Relaxed structures from a DFT study of O3 adsorbed on Si0.5Ge0.5(100)-(2×1), with one Cl on each dimer atom

They can include metastable forms and reference structures, such as a clean host or a free molecule. Learned potentials proposed many of the starting structures, and made any amorphous part.

A slab (Cl8Ge28H16O3Si28), relaxed in r2SCAN+rVV10 with the first 32 atoms held:
83
Lattice="11.0667 0 0 0 11.0667 0 0 0 28" pbc="T T F"
H 3.596 0.844 5.008
H 9.13 0.837 5.006
H 4.705 1.918 5.013
H 10.255 1.961 5.027
H 0.814 3.579 5.035
H 6.37 3.603 5.013
H 1.926 4.693 5.019
H 7.489 4.716 5.039
H 9.122 6.337 5.039
H 3.593 6.367 5
H 4.722 7.495 5.027
H 10.248 7.492 5.04
H 0.82 9.111 5.042
H 6.348 9.117 5.04
H 1.931 10.231 5.012
H 7.464 10.232 5.009
Ge 2.767 0 5.954
Ge 8.3 0 5.954
Si 0 2.767 5.954
Ge 5.533 2.767 5.954
Ge 2.767 5.533 5.954
Si 8.3 5.533 5.954
Si 0 8.3 5.954
Si 5.533 8.3 5.954
Si 1.383 1.383 7.337
Ge 6.917 1.383 7.337
Si 4.15 4.15 7.337
Ge 9.683 4.15 7.337
Si 1.383 6.917 7.337
Si 6.917 6.917 7.337
Ge 4.15 9.683 7.337
Ge 9.683 9.683 7.337
Si 2.741 2.789 8.671
Si 0.057 5.503 8.689
Ge 5.55 5.524 8.71
Si 8.25 8.314 8.671
Si 5.526 11.064 8.727
Ge 0.014 0.017 8.751
Ge 8.327 2.746 8.775
Ge 2.734 8.309 8.75
Ge 9.663 6.907 9.943
Ge 4.082 1.365 10.05
Si 1.371 4.101 10.103
Si 6.94 4.161 10.077
Si 1.43 9.756 10.128
Si 9.714 1.375 10.168
Ge 4.17 6.926 10.166
Ge 6.9 9.672 10.155
Si 8.297 5.582 11.348
Ge 11.049 8.3 11.339
Ge 5.549 2.764 11.395
Si 2.666 0.114 11.543
Si 0.023 2.713 11.504
Ge 2.772 5.47 11.532
Ge 8.329 0.013 11.613
Si 5.496 8.337 11.606
Ge 9.607 4.153 12.742
Si 6.891 6.807 12.778
Ge 1.362 6.967 12.824
Si 4.083 9.799 12.847
Ge 4.209 4.09 12.941
Si 9.849 9.671 12.858
Ge 6.82 1.393 12.987
Si 1.239 1.481 13.19
Ge 8.421 8.162 14.021
Ge 7.763 3.328 14.133
Si 6.03 5.083 14.128
Si 0.026 5.452 14.054
Ge 2.286 8.826 14.098
Si 4.949 0.466 14.17
Ge 3.283 2.254 14.243
Si 0.516 10.526 14.191
O 0.029 2.397 14.367
O 1.097 4.63 14.914
O 0.505 3.033 15.408
Cl 9.791 6.66 15.382
Cl 7.564 9.061 15.751
Cl 5.693 5.765 16.027
Cl 2.764 8.183 16.105
Cl 5.209 0.026 16.154
Cl 8.314 2.953 16.184
Cl 11.007 10.736 16.151
Cl 3.425 2.877 16.317

A slab (Cl8Ge28H16O3Si28), relaxed in r2SCAN+rVV10 with the first 32 atoms held:
83
Lattice="11.0667 0 0 0 11.0667 0 0 0 28" pbc="T T F"
H 3.596 0.844 5.008
H 9.13 0.837 5.006
H 4.705 1.918 5.013
H 10.255 1.961 5.027
H 0.814 3.579 5.035
H 6.37 3.603 5.013
H 1.926 4.693 5.019
H 7.489 4.716 5.039
H 9.122 6.337 5.039
H 3.593 6.367 5
H 4.722 7.495 5.027
H 10.248 7.492 5.04
H 0.82 9.111 5.042
H 6.348 9.117 5.04
H 1.931 10.231 5.012
H 7.464 10.232 5.009
Ge 2.767 0 5.954
Ge 8.3 0 5.954
Si 0 2.767 5.954
Ge 5.533 2.767 5.954
Ge 2.767 5.533 5.954
Si 8.3 5.533 5.954
Si 0 8.3 5.954
Si 5.533 8.3 5.954
Si 1.383 1.383 7.337
Ge 6.917 1.383 7.337
Si 4.15 4.15 7.337
Ge 9.683 4.15 7.337
Si 1.383 6.917 7.337
Si 6.917 6.917 7.337
Ge 4.15 9.683 7.337
Ge 9.683 9.683 7.337
Si 5.48 0.077 8.639
Si 2.708 2.827 8.688
Si 0.04 5.529 8.714
Ge 5.589 5.475 8.701
Ge 2.757 8.267 8.735
Si 8.25 8.305 8.693
Ge 0.006 0.028 8.776
Ge 8.338 2.716 8.799
Ge 4.078 1.4 10.024
Ge 9.633 6.862 10.046
Ge 6.875 9.834 9.976
Si 6.947 4.105 10.125
Ge 4.2 6.858 10.12
Si 1.392 9.665 10.089
Si 1.368 4.157 10.163
Si 9.713 1.372 10.262
Si 5.613 8.355 11.284
Si 2.712 0.003 11.41
Ge 5.52 2.735 11.441
Ge 11.053 8.283 11.416
Si 8.448 5.306 11.454
Si 0.064 2.735 11.593
Ge 2.798 5.526 11.612
Ge 8.282 11.009 11.627
O 6.988 7.813 11.94
O 4.771 8.758 12.608
Si 1.385 1.274 12.85
Si 9.739 9.585 12.922
Ge 6.81 1.357 12.996
Ge 4.162 4.036 12.992
Ge 9.781 4.111 13.008
Si 7.491 6.713 13.008
Ge 1.389 7 12.961
Si 3.832 9.972 13.146
O 6.258 6.257 13.975
Si 0.314 10.678 14.123
Ge 3.159 2.185 14.175
Ge 7.814 3.213 14.238
Si 4.961 0.555 14.305
Si 10.786 5.938 14.253
Ge 9.153 7.713 14.317
Ge 2.03 8.977 14.3
Si 5.884 4.745 14.468
Cl 10.765 0.218 15.976
Cl 0.259 5.363 16.136
Cl 5.459 0.093 16.234
Cl 2.493 2.639 16.18
Cl 8.363 2.713 16.271
Cl 8.43 8.145 16.304
Cl 5.354 4.8 16.424
Cl 2.471 8.486 16.356

A slab (Cl8Ge28H16O3Si28), relaxed in r2SCAN+rVV10 with the first 32 atoms held:
83
Lattice="11.0667 0 0 0 11.0667 0 0 0 28" pbc="T T F"
H 3.596 0.844 5.008
H 9.13 0.837 5.006
H 4.705 1.918 5.013
H 10.255 1.961 5.027
H 0.814 3.579 5.035
H 6.37 3.603 5.013
H 1.926 4.693 5.019
H 7.489 4.716 5.039
H 9.122 6.337 5.039
H 3.593 6.367 5
H 4.722 7.495 5.027
H 10.248 7.492 5.04
H 0.82 9.111 5.042
H 6.348 9.117 5.04
H 1.931 10.231 5.012
H 7.464 10.232 5.009
Ge 2.767 0 5.954
Ge 8.3 0 5.954
Si 0 2.767 5.954
Ge 5.533 2.767 5.954
Ge 2.767 5.533 5.954
Si 8.3 5.533 5.954
Si 0 8.3 5.954
Si 5.533 8.3 5.954
Si 1.383 1.383 7.337
Ge 6.917 1.383 7.337
Si 4.15 4.15 7.337
Ge 9.683 4.15 7.337
Si 1.383 6.917 7.337
Si 6.917 6.917 7.337
Ge 4.15 9.683 7.337
Ge 9.683 9.683 7.337
Si 2.708 2.814 8.663
Si 0.041 5.517 8.694
Ge 5.571 5.516 8.698
Ge 2.747 8.288 8.727
Si 8.26 8.297 8.687
Si 5.544 11.049 8.708
Ge 11.065 0.043 8.785
Ge 8.336 2.737 8.784
Ge 4.087 1.38 9.962
Ge 9.623 6.85 9.998
Si 1.342 4.134 10.123
Si 6.942 4.146 10.074
Ge 4.23 6.958 10.134
Si 1.383 9.664 10.095
Ge 6.921 9.679 10.155
Si 9.723 1.431 10.252
Ge 5.519 2.748 11.345
Si 2.74 0.009 11.368
Si 8.258 5.515 11.426
Ge 10.988 8.262 11.405
Ge 2.838 5.486 11.459
Si 11.056 2.846 11.636
Si 5.544 8.333 11.621
Ge 8.35 11.06 11.63
Si 1.401 1.329 12.809
Si 6.944 6.858 12.845
Ge 1.629 7.136 12.753
Si 4.157 9.864 12.817
Ge 6.822 1.418 12.912
Ge 4.222 4.109 12.898
Si 9.76 9.596 12.932
Ge 9.627 4.328 13.018
Si 4.998 0.524 14.14
Ge 3.232 2.226 14.08
Ge 7.691 3.301 14.138
Si 6.011 5.105 14.117
Ge 2.335 9.047 14.099
Si 0.461 10.645 14.081
Ge 8.709 7.825 14.173
Cl 1.261 5.746 14.571
Si 10.072 5.87 14.938
Cl 7.763 8.805 15.864
Cl 11.032 0.086 15.995
O 10.038 4.523 15.952
Cl 5.496 5.647 16.021
Cl 5.25 0.03 16.101
Cl 2.663 2.749 16.096
Cl 2.786 8.427 16.105
Cl 7.809 2.544 16.16
O 10.18 6.632 16.46
O 10.357 5.354 17.122

A slab (Cl8Ge28H16Si28), relaxed in r2SCAN+rVV10 with the first 32 atoms held:
80
Lattice="11.0667 0 0 0 11.0667 0 0 0 28" pbc="T T F"
H 3.596 0.844 5.008
H 9.13 0.837 5.006
H 4.705 1.918 5.013
H 10.255 1.961 5.027
H 0.814 3.579 5.035
H 6.37 3.603 5.013
H 1.926 4.693 5.019
H 7.489 4.716 5.039
H 9.122 6.337 5.039
H 3.593 6.367 5
H 4.722 7.495 5.027
H 10.248 7.492 5.04
H 0.82 9.111 5.042
H 6.348 9.117 5.04
H 1.931 10.231 5.012
H 7.464 10.232 5.009
Ge 2.767 0 5.954
Ge 8.3 0 5.954
Si 0 2.767 5.954
Ge 5.533 2.767 5.954
Ge 2.767 5.533 5.954
Si 8.3 5.533 5.954
Si 0 8.3 5.954
Si 5.533 8.3 5.954
Si 1.383 1.383 7.337
Ge 6.917 1.383 7.337
Si 4.15 4.15 7.337
Ge 9.683 4.15 7.337
Si 1.383 6.917 7.337
Si 6.917 6.917 7.337
Ge 4.15 9.683 7.337
Ge 9.683 9.683 7.337
Si 2.714 2.812 8.661
Si 0.044 5.518 8.696
Ge 5.551 5.524 8.701
Ge 2.746 8.285 8.732
Si 8.266 8.298 8.682
Si 5.55 11.044 8.709
Ge 0.001 0.038 8.78
Ge 8.334 2.739 8.782
Ge 4.097 1.381 9.959
Ge 9.639 6.869 9.998
Si 1.349 4.127 10.119
Si 6.936 4.158 10.058
Si 1.389 9.668 10.098
Si 9.72 1.416 10.239
Ge 4.202 6.949 10.167
Ge 6.924 9.666 10.155
Ge 5.53 2.753 11.338
Si 2.756 0.01 11.365
Si 8.256 5.531 11.391
Ge 11.003 8.274 11.424
Ge 2.81 5.462 11.515
Si 0.001 2.82 11.603
Si 5.556 8.315 11.627
Ge 8.364 11.039 11.627
Si 1.411 1.321 12.809
Ge 1.595 7.121 12.811
Si 4.178 9.861 12.807
Ge 6.831 1.403 12.889
Ge 4.24 4.093 12.913
Ge 9.656 4.332 12.92
Si 6.971 6.857 12.855
Si 9.761 9.588 12.965
Si 5.023 0.52 14.131
Ge 3.245 2.209 14.083
Ge 7.751 3.295 14.055
Si 6.047 5.083 14.109
Ge 2.363 9.055 14.092
Si 0.479 10.637 14.084
Ge 8.793 7.745 14.188
Cl 1.035 5.985 14.782
Si 9.876 5.645 14.993
Cl 0.017 0.061 16.016
Cl 5.551 5.58 16.034
Cl 7.886 8.648 15.963
Cl 5.417 0.082 16.083
Cl 2.67 2.733 16.103
Cl 8.222 2.672 16.084
Cl 2.91 8.509 16.106
